Relaxed structures: P63/mmc Os(10-11) on Fm-3m CoSi2(110)

6 cells of Os(10-11) on 4 of CoSi2(110), with [1-10-1] along [1-1-2]; the film is strained by +1.7% and −2.7% in the plane and +0.5% along its normal. The learned potential PET-MAD placed the film on the substrate, for up to three pairs of terminations. DFT then relaxed up to 6 Å on each side of the interface, with the rest of the substrate held and the rest of the film rigid, and the same atoms of each slab alone.

The interface (Co28Os72Si56), relaxed in r2SCAN+rVV10:
156
Lattice="3.7533 5.3079 0 -11.2598 5.3079 0 0 0 38.4" pbc="T T F"
Co -0.005 0.003 7.29
Co -7.511 5.311 7.29
Co -3.758 5.311 7.29
Co -0.005 5.311 7.29
Si -1.879 1.279 7.359
Si -5.633 4.032 7.354
Si -1.88 4.032 7.354
Si 1.873 4.032 7.354
Si -9.386 6.587 7.359
Si -5.633 6.587 7.359
Si -1.879 6.587 7.359
Si -5.633 9.34 7.354
Si 0 1.322 9.133
Si -7.507 3.993 9.133
Si -3.753 3.993 9.133
Si 0 3.993 9.133
Si -7.506 6.63 9.133
Si -3.753 6.63 9.133
Si 0 6.63 9.133
Si -7.507 9.3 9.133
Co -5.631 2.656 9.159
Co -1.877 2.656 9.159
Co 1.876 2.656 9.159
Co -5.631 7.964 9.159
Co -0.002 0.001 11.001
Si -1.877 1.327 11.034
Si -5.63 3.986 11.035
Si -1.877 3.986 11.035
Si 1.876 3.986 11.035
Co -7.508 5.309 11.001
Co -3.755 5.309 11.001
Co -0.002 5.308 11.001
Si -9.384 6.635 11.034
Si -5.63 6.635 11.034
Si -1.877 6.635 11.034
Si -5.63 9.294 11.035
Si 0 1.327 12.884
Co -5.63 2.654 12.884
Co -1.877 2.654 12.884
Co 1.877 2.654 12.884
Si -7.506 3.981 12.884
Si -3.753 3.981 12.884
Si 0 3.981 12.884
Si -7.506 6.635 12.884
Si -3.753 6.635 12.884
Si 0 6.635 12.884
Co -5.63 7.962 12.884
Si -7.506 9.289 12.884
Si -1.892 1.29 14.724
Co -11.241 5.321 14.743
Co -0.034 5.282 14.748
Si -5.648 3.979 14.773
Si -1.918 3.977 14.753
Si 1.881 3.997 14.752
Co -7.519 5.296 14.761
Co -3.782 5.321 14.796
Si -5.646 6.643 14.782
Si -1.902 6.635 14.764
Si -9.368 6.663 14.784
Si -5.637 9.271 14.79
Si 0.008 1.39 16.562
Co -1.98 2.592 16.585
Si -0.044 3.95 16.603
Si -0.058 6.548 16.612
Si -7.523 6.589 16.63
Co -5.638 2.66 16.66
Co 1.916 2.733 16.67
Si -7.536 3.977 16.651
Si -3.799 4.035 16.689
Si -3.791 6.606 16.709
Co -5.673 7.94 16.704
Si -7.498 9.397 16.657
Si -2.062 1.238 18.417
Si -1.913 3.782 18.374
Si -1.823 6.534 18.37
Co 0.017 0.265 18.512
Si 1.944 4.021 18.531
Co -7.586 5.262 18.532
Si -9.267 6.743 18.479
Si -5.773 9.335 18.46
Si -5.564 3.821 18.612
Co -0.062 5.155 18.56
Si -5.714 6.657 18.578
Co -3.704 5.324 18.715
Os -1.094 1.924 20.465
Os -1.741 4.606 20.504
Os -7.376 7.178 20.458
Os -2.398 7.252 20.529
Os -6.731 4.519 20.625
Os -7.975 9.811 20.571
Os -4.25 3.829 20.826
Os 0.733 3.813 20.765
Os -9.942 6.429 20.795
Os 0.123 6.46 20.762
Os -5.486 9.098 20.829
Os -4.87 6.457 20.862
Os -2.486 2.919 22.499
Os -8.146 5.582 22.523
Os 1.884 5.582 22.469
Os -8.767 8.199 22.52
Os -3.096 5.582 22.564
Os -3.756 8.224 22.567
Os 0.016 2.203 22.891
Os -5.602 4.86 22.907
Os -0.602 4.858 22.872
Os -6.271 7.505 22.88
Os -1.241 7.502 22.872
Os -6.88 10.146 22.915
Os -3.879 3.927 24.636
Os 1.116 3.928 24.622
Os -9.525 6.583 24.64
Os 0.494 6.593 24.635
Os -5.139 9.231 24.642
Os -4.516 6.589 24.65
Os -0.783 0.553 24.96
Os -6.405 3.203 24.976
Os -1.394 3.207 24.96
Os -7.038 5.859 24.97
Os -2.022 5.861 24.972
Os -7.666 8.509 24.969
Os -4.652 2.299 26.702
Os 0.353 2.299 26.702
Os -10.282 4.953 26.702
Os -5.277 4.953 26.702
Os -0.273 4.953 26.702
Os -5.903 7.607 26.702
Os -2.164 1.578 27.054
Os -7.794 4.232 27.054
Os -2.79 4.232 27.054
Os 2.215 4.232 27.054
Os -8.419 6.886 27.054
Os -3.415 6.886 27.054
Os -0.419 0.673 28.832
Os -6.049 3.327 28.832
Os -1.045 3.327 28.832
Os -6.675 5.981 28.832
Os -1.67 5.981 28.832
Os -7.3 8.635 28.832
Os -3.57 2.594 29.139
Os 1.434 2.594 29.139
Os -9.2 5.248 29.139
Os -4.196 5.248 29.139
Os 0.808 5.248 29.139
Os -4.821 7.902 29.139
Os -1.751 1.733 30.849
Os -7.381 4.387 30.849
Os -2.377 4.387 30.849
Os 2.627 4.387 30.849
Os -8.007 7.041 30.849
Os -3.002 7.041 30.849
Os -4.926 3.625 31.13
Os 0.079 3.625 31.13
Os -10.556 6.279 31.13
Os -5.551 6.279 31.13
Os -0.547 6.279 31.13
Os -6.177 8.933 31.13

The strained slab of P63/mmc Os(10-11) alone (Os72), relaxed in r2SCAN+rVV10:
72
Lattice="3.7533 5.3079 0 -11.2598 5.3079 0 0 0 24" pbc="T T F"
Os -1.129 1.91 6.722
Os -6.759 4.564 6.722
Os -1.755 4.564 6.722
Os -7.385 7.218 6.722
Os -2.381 7.218 6.722
Os -8.011 9.872 6.722
Os -4.304 3.777 7.002
Os 0.7 3.777 7.003
Os -9.934 6.431 7.003
Os -4.93 6.431 7.002
Os 0.074 6.431 7.003
Os -5.555 9.085 7.002
Os -2.526 2.916 8.7
Os -8.156 5.57 8.7
Os -3.152 5.57 8.7
Os 1.853 5.57 8.7
Os -8.782 8.224 8.7
Os -3.777 8.224 8.7
Os -0.045 2.177 9.019
Os -5.675 4.831 9.019
Os -0.671 4.831 9.019
Os -6.301 7.485 9.019
Os -1.296 7.485 9.019
Os -6.926 10.139 9.019
Os -3.935 3.921 10.795
Os 1.07 3.921 10.795
Os -9.565 6.575 10.795
Os -4.56 6.575 10.795
Os 0.444 6.575 10.795
Os -5.186 9.229 10.795
Os -0.82 0.542 11.135
Os -6.45 3.196 11.135
Os -1.446 3.196 11.135
Os -7.076 5.849 11.135
Os -2.071 5.849 11.135
Os -7.701 8.504 11.135
Os -4.696 2.289 12.862
Os 0.309 2.289 12.862
Os -10.325 4.943 12.862
Os -5.321 4.943 12.862
Os -0.317 4.943 12.862
Os -5.947 7.597 12.862
Os -2.208 1.568 13.214
Os -7.838 4.222 13.214
Os -2.833 4.222 13.214
Os 2.171 4.222 13.214
Os -8.463 6.876 13.214
Os -3.459 6.876 13.214
Os -0.463 0.663 14.992
Os -6.093 3.317 14.992
Os -1.089 3.317 14.992
Os -6.719 5.971 14.992
Os -1.714 5.971 14.992
Os -7.344 8.625 14.992
Os -3.614 2.584 15.298
Os 1.39 2.584 15.298
Os -9.244 5.238 15.298
Os -4.24 5.238 15.298
Os 0.765 5.238 15.298
Os -4.865 7.892 15.298
Os -1.795 1.723 17.009
Os -7.425 4.377 17.009
Os -2.421 4.377 17.009
Os 2.584 4.377 17.009
Os -8.051 7.031 17.009
Os -3.046 7.031 17.009
Os 0.66 0.961 17.289
Os -4.97 3.615 17.289
Os 0.035 3.615 17.289
Os -5.595 6.269 17.289
Os -0.591 6.269 17.289
Os -6.221 8.923 17.289
